Relaxed point defects in CuS (Pbca)

Each is one defect in a periodic cell, named by the atoms that it adds and removes. Nearby atoms may have rearranged, and its site needn't be the most stable one. Unless it was free, the lattice is the bulk crystal's, which may come from another functional.

S in place of one Cu atom (Cu31S33, charge +1), loosely relaxed in r2SCAN+rVV10:
64
Lattice="10.3957 0 0 5.1978 -6.69 -6.9475 5.1978 6.69 -6.9475" pbc="T T T"
S 11.118 0.501 -13.266
S 16.283 0.476 -13.192
Cu 13.15 -0.772 -13.071
Cu 18.494 -0.736 -12.946
Cu 10.492 -0.879 -11.469
Cu 15.756 -0.796 -11.301
S 13.633 0.389 -11.155
S 8.476 0.522 -11.084
S 12.198 -0.66 -9.977
S 11.046 -3.881 -9.761
S 17.506 -0.522 -9.768
S 16.269 -3.882 -9.747
S 11.05 2.804 -9.745
S 16.259 2.773 -9.719
Cu 10.151 0.72 -9.481
Cu 13.172 -2.572 -9.422
Cu 8.012 -2.522 -9.373
Cu 15.166 0.794 -9.407
Cu 7.973 4.134 -9.435
Cu 13.121 4.183 -9.433
S 12.952 1.404 -8.227
Cu 15.992 4.213 -7.974
Cu 16.006 -2.669 -7.854
Cu 10.609 -2.544 -7.935
Cu 7.734 0.781 -7.949
Cu 10.687 4.119 -7.886
S 8.583 -3.847 -7.579
S 13.681 -3.816 -7.579
S 15.095 -0.668 -7.628
S 9.746 -0.48 -7.582
S 8.55 2.839 -7.59
S 13.788 3.062 -7.447
Cu 13.066 -0.281 -6.612
S 12.313 -2.727 -6.31
S 5.945 0.413 -6.292
S 7.144 3.814 -6.274
S 7.19 -2.909 -6.219
S 12.286 3.937 -6.158
Cu 4.951 -4.177 -5.951
Cu 10.384 -4.114 -5.966
Cu 8.003 -0.823 -5.97
S 10.947 0.388 -6.046
Cu 5.147 2.508 -6.017
Cu 10.247 2.512 -5.961
Cu 12.781 -4.079 -4.455
Cu 7.564 -4.217 -4.392
Cu 5.361 -0.795 -4.397
Cu 7.591 2.537 -4.402
Cu 12.796 2.528 -4.356
Cu 10.406 -0.889 -4.305
S 3.263 0.444 -4.216
S 4.469 3.756 -4.156
S 9.645 -2.963 -4.063
S 4.472 -2.853 -4.141
S 8.422 0.476 -4.077
S 9.701 3.805 -4.118
S 12.275 -0.537 -2.885
S 7.024 -0.489 -2.758
Cu 4.846 0.811 -2.495
Cu 10.089 0.825 -2.484
Cu 2.497 0.837 -1.116
Cu 7.572 0.853 -0.945
S 9.753 -0.502 -0.687
S 4.534 -0.527 -0.64

S in place of one Cu atom (Cu31S33, charge -1), loosely relaxed in r2SCAN+rVV10:
64
Lattice="10.3957 0 0 5.1978 -6.69 -6.9475 5.1978 6.69 -6.9475" pbc="T T T"
S 11.102 0.492 -13.266
S 16.271 0.476 -13.189
Cu 18.501 -0.737 -12.95
Cu 10.553 -0.895 -11.464
Cu 15.745 -0.7 -11.205
S 13.619 0.379 -11.206
S 8.504 0.516 -11.085
S 12.216 -0.64 -9.933
S 11.047 -3.875 -9.779
S 17.522 -0.529 -9.777
S 16.248 2.755 -9.765
S 16.261 -3.877 -9.746
S 11.299 2.647 -9.557
Cu 10.131 0.666 -9.468
Cu 13.195 -2.56 -9.401
Cu 8.054 -2.519 -9.429
Cu 8.216 4.205 -9.387
Cu 14.976 0.937 -9.318
S 12.933 1.51 -8.254
Cu 16.098 4.266 -8.072
Cu 10.71 -2.503 -7.97
Cu 15.923 -2.655 -7.855
Cu 7.634 0.765 -7.95
Cu 10.662 4.094 -7.859
S 8.538 -3.86 -7.629
S 13.685 -3.85 -7.57
S 14.995 -0.656 -7.646
S 9.729 -0.515 -7.56
S 8.537 2.794 -7.61
S 13.769 3.2 -7.516
S 7.148 -2.911 -6.264
S 12.293 -2.81 -6.279
S 5.901 0.454 -6.34
S 7.135 3.804 -6.282
Cu 13.193 -0.644 -6.219
S 12.281 3.947 -6.15
Cu 10.264 -4.127 -6.059
S 10.957 0.38 -6.056
Cu 5.088 2.557 -6.111
Cu 7.984 5.867 -6.143
Cu 7.912 -0.831 -5.984
Cu 4.957 -4.199 -5.896
Cu 10.122 2.451 -5.924
Cu 7.558 -4.231 -4.457
Cu 5.353 -0.815 -4.468
Cu 12.754 2.515 -4.38
Cu 7.618 2.565 -4.394
Cu 12.831 -4.052 -4.347
Cu 10.545 -0.881 -4.271
S 3.265 0.461 -4.206
S 4.486 3.752 -4.193
S 4.522 -2.861 -4.136
S 9.669 -2.927 -4.122
S 8.41 0.489 -4.126
S 9.714 3.849 -4.12
S 12.314 -0.572 -2.817
S 7.009 -0.437 -2.782
Cu 7.965 -2.423 -2.621
Cu 4.885 0.792 -2.517
Cu 10.002 0.874 -2.494
Cu 2.387 0.847 -1.073
Cu 7.545 0.846 -0.947
S 4.543 -0.536 -0.651
S 9.753 -0.493 -0.709
